Relaxed point defects in Ta2CoRu (Fm-3m)

Each is one defect in a periodic cell, named by the atoms that it adds and removes. Nearby atoms may have rearranged, and its site needn't be the most stable one. Unless it was free, the lattice is the bulk crystal's, which may come from another functional.

One Co vacancy (Co15Ru16Ta32, net moment 28 μB), relaxed in r2SCAN:
63
Lattice="-6.2425 6.2425 -6.2425 6.2425 6.2425 -6.2425 6.2425 -6.2425 -6.2425" pbc="T T T"
Co 6.269 3.13 -15.609
Ta 7.81 1.585 -14.064
Ta 4.657 4.664 -14.054
Ta 4.641 1.557 -14.036
Ru 3.297 0.003 -12.483
Co 6.239 0.003 -12.482
Ru 9.18 0.003 -12.482
Co 3.112 3.119 -12.513
Ru 6.238 3.125 -12.482
Ru 3.117 6.246 -12.482
Ta 1.112 -1.112 -11.366
Ta 7.81 -1.579 -10.901
Ta 4.641 -1.55 -10.929
Ta 4.667 1.585 -10.9
Ta 7.835 1.557 -10.929
Ta 1.578 4.674 -10.901
Ta 4.685 4.692 -10.885
Ta 1.55 7.843 -10.929
Ta 10.845 -1.633 -10.846
Ta 1.632 1.639 -10.847
Co 6.268 -3.123 -9.356
Ru 3.041 -3.04 -9.439
Co 3.112 -0.026 -9.366
Ru 6.239 0.004 -9.361
Co 9.365 0.033 -9.367
Co -0.033 3.119 -9.366
Co 6.208 3.13 -9.355
Ru -0.004 6.247 -9.361
Co 3.123 6.216 -9.356
Ru 9.282 -3.196 -9.285
Ru 3.195 3.201 -9.283
Ru -0.004 0.004 -9.181
Ta 4.603 -4.603 -7.876
Ta 1.55 -1.55 -7.838
Ta 4.657 -1.568 -7.822
Ta 7.792 -1.595 -7.794
Ta -1.558 1.557 -7.837
Ta 1.578 1.585 -7.811
Ta 4.685 1.601 -7.793
Ta 7.821 1.574 -7.822
Ta -1.575 4.664 -7.822
Ta 1.594 4.692 -7.794
Ta 7.354 -5.123 -7.356
Ta 5.122 5.13 -7.356
Co 3.122 3.13 -6.269
Co 3.123 -3.123 -6.211
Ru 6.238 -2.938 -6.24
Co -0.004 0.004 -6.24
Ru 3.117 0.003 -6.24
Co 6.238 0.003 -6.24
Ru 6.239 2.945 -6.24
Co -3.131 3.131 -6.21
Ru -0.004 3.125 -6.24
Ta 5.125 -5.126 -5.127
Ta 1.578 -1.579 -4.669
Ta 4.685 -1.593 -4.686
Ta -1.586 1.585 -4.669
Ta 4.657 1.575 -4.658
Ta 1.549 1.557 -4.643
Ru -0.004 0.003 -3.299
Ru 3.195 -3.195 -3.196
Co 3.111 0.034 -3.113
Ta 1.632 -1.632 -1.633
